Crystal record: CaVAsBr (Pmm2)

CaVAsBr was modelled from CaTiAsI (Pmm2; itself a randomly generated crystal) by replacing I by Br, then replacing Ti by V.

The DFT code relaxed the cell in PBEsol, with the DFT code's soft PAW datasets, plane waves to 420 eV, Gaussian smearing of 0.1 eV. A copy was also relaxed with the machine-learned potential PET-OMat-S.

Computing times, on virtual CPUs of a shared Intel Xeon (Granite Rapids) server
Method | k-points | One run
PBEsol | 7×8×9 | 2.7 min on 1 CPU
PET-OMat-S | n/a | under 1 s on 1 CPU
One run is the wall time to compute the 4-atom cell from scratch, at fixed geometry with those k-points, plus any analysis of its bands, orbitals and charges, which differs between methods.

A machine-learned potential finds that this structure, once disturbed, distorts and gains at least 126 meV per atom. The density of states is a broadened average over interpolated bands, and can be 20% or more from the value at the Fermi level itself. The formation energy's elemental references include the Br2 molecule. The Fermi velocity is from interpolated bands, which at times puts it 10 to 20% too low. Bulk CaVAsBr was computed with parallel spins. At its relaxed geometry under PBEsol, the lower of two antiparallel starts ends about 125 meV per magnetic atom higher, and no other order was tried.

{"space_group": "Pmm2 (No. 25)", "abc_angstrom": [4.562, 5.082, 4.149], "angles": [90, 90, 90], "sites": [["Ca", "1d", 0.5, 0.5, 0.9792], ["V", "1a", 0, 0, 0.4948], ["As", "1b", 0, 0.5, 0.5258], ["Br", "1c", 0.5, 0, 0.2365]]}

At 0 K, PET-OMat-S finds almost no stiffness against one strain.

Property | Method and value
Formation energy (eV/atom) | PBEsol gives −0.602, PET-OMat-S gives −0.617
Spin moment per atom (μB) | PBEsol gives 0.75
Volume per atom (Å³) | PBEsol gives 24.04, PET-OMat-S gives 25.76
Density of states at E_F (states/eV per atom) | PBEsol gives 0.47
Mean Fermi velocity (10⁵ m/s) | PBEsol gives 2.8

It has no band gap in PBEsol, and the states at the Fermi level are mainly V d.